Relaxed crystal structures

SrPdAs (P63/mmc), relaxed in r2SCAN:
{"group": "P6_3/mmc", "cell": {"a": 4.283, "c": 8.947}, "sites": [["Sr", "2a", 0, 0, 0], ["Pd", "2c", "1/3", "2/3", 0.25], ["As", "2d", "1/3", "2/3", 0.75]]}

AcPdAs (P63/mmc), relaxed in r2SCAN:
{"group": "P6_3/mmc", "cell": {"a": 4.483, "c": 8.344}, "sites": [["Ac", "2a", 0, 0, 0], ["Pd", "2c", "1/3", "2/3", 0.25], ["As", "2d", "1/3", "2/3", 0.75]]}

SrPd2As2 (I4/mmm), relaxed in r2SCAN:
{"group": "I4/mmm", "cell": {"a": 4.394, "c": 10.279}, "sites": [["Sr", "2a", 0, 0, 0], ["Pd", "4d", 0, 0.5, 0.25], ["As", "4e", 0, 0, 0.3768]]}

Sr2PdAs (Pmmn), relaxed in r2SCAN:
{"group": "Pmmn", "origin": 2, "cell": {"a": 4.438, "b": 4.558, "c": 11.145}, "sites": [["Sr", "2a", 0.25, 0.25, 0.8863], ["Sr", "2b", 0.25, 0.75, 0.6121], ["Pd", "2a", 0.25, 0.25, 0.1966], ["As", "2b", 0.25, 0.75, 0.3183]]}

LaPdAs (P63/mmc), relaxed in PBEsol:
{"group": "P6_3/mmc", "cell": {"a": 4.363, "c": 7.879}, "sites": [["La", "2a", 0, 0, 0], ["Pd", "2c", "1/3", "2/3", 0.25], ["As", "2d", "1/3", "2/3", 0.75]]}

Ac2PdAs2 (R3m), relaxed in r2SCAN:
{"group": "R3m", "cell": {"a": 4.484, "c": 23.924}, "sites": [["Ac", "3a", 0, 0, 0.0884], ["Ac", "3a", 0, 0, 0.9135], ["Pd", "3a", 0, 0, 0.3315], ["As", "3a", 0, 0, 0.6713], ["As", "3a", 0, 0, 0.5004]]}

Sr3Pd2As2 (Immm), relaxed in r2SCAN:
{"group": "Immm", "cell": {"a": 4.482, "b": 4.498, "c": 18.214}, "sites": [["Sr", "2a", 0, 0, 0], ["Sr", "4j", 0.5, 0, 0.3171], ["Pd", "4i", 0, 0, 0.4253], ["As", "4j", 0.5, 0, 0.1372]]}

Sr3Pd2As2 (Imm2), relaxed in r2SCAN:
{"group": "Imm2", "cell": {"a": 4.507, "b": 4.469, "c": 18.215}, "sites": [["Sr", "2a", 0, 0, 0], ["Sr", "2b", 0, 0.5, 0.1789], ["Sr", "2b", 0, 0.5, 0.814], ["Pd", "2a", 0, 0, 0.5646], ["As", "2b", 0, 0.5, 0.6359], ["As", "2a", 0, 0, 0.4281], ["Pd", "2b", 0, 0.5, 0.3673]]}

Ac3Pd2As2 (R-3m), relaxed in r2SCAN:
{"group": "R-3m", "cell": {"a": 4.553, "c": 34.564}, "sites": [["Ac", "3a", 0, 0, 0], ["Ac", "6c", 0, 0, 0.4411], ["Pd", "6c", 0, 0, 0.1665], ["As", "6c", 0, 0, 0.2796]]}

Sr3Pd2As2 (C2/m), relaxed in r2SCAN:
{"group": "C2/m", "cell": {"a": 16.051, "b": 4.364, "c": 6.377, "beta": 106.66}, "sites": [["Sr", "2a", 0, 0, 0], ["Sr", "4i", 0.3515, 0, 0.382], ["Pd", "4i", 0.1984, 0, 1.0054], ["As", "4i", 0.3467, 0, 0.8684]]}

Sr3Pd2As2 (Immm), relaxed in r2SCAN:
{"group": "Immm", "cell": {"a": 4.597, "b": 4.527, "c": 18.502}, "sites": [["Sr", "2a", 0, 0, 0], ["Sr", "4j", 0.5, 0, 0.311], ["As", "4i", 0, 0, 0.4162], ["Pd", "4j", 0.5, 0, 0.1326]]}

Sr2PdAs2 (Immm), relaxed in r2SCAN:
{"group": "Immm", "cell": {"a": 8.989, "b": 7.034, "c": 3.953}, "sites": [["Sr", "4f", 0.1996, 0.5, 0], ["Pd", "2a", 0, 0, 0], ["As", "4h", 0, 0.2332, 0.5]]}
